Relaxed structures: Ru(0001) on Ga2O3(0001) (corundum structure)

The metal film is strained to fit the substrate, and the learned potential PET-MAD placed it. DFT then relaxed the substrate's upper half and the film's two nearest planes, with the rest of the film rigid.

The substrate's slab alone (32 Ga and 48 O atoms), relaxed in r2SCAN+rVV10:
80
Lattice="9.949 0 0 -4.9745 8.6161 0 0 0 26.7216" pbc="T T F"
Ga -0.002 2.869 5.5
Ga 4.972 2.869 5.5
Ga -2.49 7.177 5.5
Ga 2.485 7.177 5.5
O 1.656 0.123 5.609
O 6.63 0.123 5.609
O 4.035 1.371 5.609
O 9.01 1.371 5.609
O 1.764 2.808 5.609
O 6.739 2.808 5.609
O -0.831 4.431 5.609
O 4.143 4.431 5.609
O 1.548 5.679 5.609
O 6.523 5.679 5.609
O -0.723 7.115 5.609
O 4.252 7.115 5.609
Ga 2.485 4.306 6.499
Ga 7.46 4.306 6.499
Ga -0.002 8.614 6.499
Ga 4.973 8.614 6.499
Ga 2.486 1.434 6.855
Ga 7.46 1.434 6.855
Ga -0.002 5.742 6.855
Ga 4.973 5.742 6.855
O 3.435 0.001 7.846
O 8.409 0.001 7.846
O 0.77 1.33 7.846
O 5.744 1.33 7.846
O 3.254 2.973 7.846
O 8.229 2.973 7.846
O 0.948 4.309 7.846
O 5.922 4.309 7.846
O -1.717 5.638 7.846
O 3.257 5.638 7.846
O 0.767 7.281 7.846
O 5.741 7.281 7.846
Ga 0 2.872 8.686
Ga 4.974 2.872 8.686
Ga -2.487 7.18 8.686
Ga 2.487 7.18 8.686
Ga 0 0 9.24
Ga 4.975 0 9.24
Ga -2.487 4.308 9.24
Ga 2.487 4.308 9.24
O -0.769 1.537 10.103
O 4.205 1.537 10.103
O 1.54 2.873 10.102
O 6.515 2.873 10.102
O -0.771 4.205 10.102
O 4.203 4.205 10.102
O -3.256 5.845 10.103
O 1.718 5.845 10.103
O -0.947 7.181 10.102
O 4.027 7.181 10.102
O -3.259 8.513 10.102
O 1.716 8.513 10.102
Ga 2.487 1.436 11.093
Ga 7.462 1.436 11.093
Ga 0 5.744 11.093
Ga 4.974 5.744 11.093
Ga 0 2.872 11.454
Ga 4.974 2.872 11.454
Ga -2.488 7.179 11.454
Ga 2.487 7.179 11.454
O 3.207 0.063 12.338
O 8.181 0.063 12.338
O 0.938 1.498 12.338
O 5.913 1.498 12.338
O 3.316 2.745 12.338
O 8.29 2.745 12.338
O 0.72 4.371 12.338
O 5.694 4.371 12.338
O -1.549 5.806 12.338
O 3.425 5.806 12.338
O 0.828 7.054 12.338
O 5.803 7.054 12.338
Ga 0 -0.001 12.436
Ga 4.974 -0.001 12.436
Ga -2.488 4.307 12.436
Ga 2.487 4.307 12.436

The strained film alone (52 Ru atoms), relaxed in r2SCAN+rVV10:
52
Lattice="9.949 0 0 -4.9745 8.6161 0 0 0 26.7216" pbc="T T F"
Ru 7.792 0.081 14.83
Ru 0.522 0.744 14.83
Ru 3.201 1.407 14.83
Ru 5.879 2.069 14.83
Ru -1.391 2.732 14.83
Ru 1.287 3.395 14.83
Ru 3.966 4.058 14.83
Ru 6.645 4.721 14.83
Ru -0.626 5.383 14.83
Ru 2.053 6.046 14.83
Ru 4.731 6.709 14.83
Ru -2.539 7.372 14.83
Ru 0.139 8.034 14.83
Ru 6.262 0.523 16.846
Ru 8.941 1.186 16.846
Ru 1.67 1.848 16.846
Ru 4.349 2.511 16.846
Ru 7.027 3.174 16.846
Ru -0.243 3.837 16.846
Ru 2.436 4.5 16.846
Ru 5.114 5.162 16.846
Ru -2.156 5.825 16.846
Ru 0.522 6.488 16.846
Ru 3.201 7.151 16.846
Ru -4.07 7.813 16.846
Ru -1.391 8.476 16.846
Ru 7.794 0.081 18.942
Ru 0.524 0.744 18.942
Ru 3.202 1.407 18.942
Ru 5.881 2.07 18.942
Ru -1.39 2.732 18.942
Ru 1.289 3.395 18.942
Ru 3.967 4.058 18.942
Ru 6.646 4.721 18.942
Ru -0.624 5.383 18.942
Ru 2.054 6.046 18.942
Ru 4.733 6.709 18.942
Ru -2.538 7.372 18.942
Ru 0.141 8.035 18.942
Ru 6.263 0.523 21.07
Ru 8.942 1.186 21.07
Ru 1.672 1.849 21.07
Ru 4.35 2.511 21.07
Ru 7.029 3.174 21.07
Ru -0.242 3.837 21.07
Ru 2.437 4.5 21.07
Ru 5.115 5.163 21.07
Ru -2.155 5.825 21.07
Ru 0.524 6.488 21.07
Ru 3.202 7.151 21.07
Ru -4.068 7.814 21.07
Ru -1.39 8.476 21.07
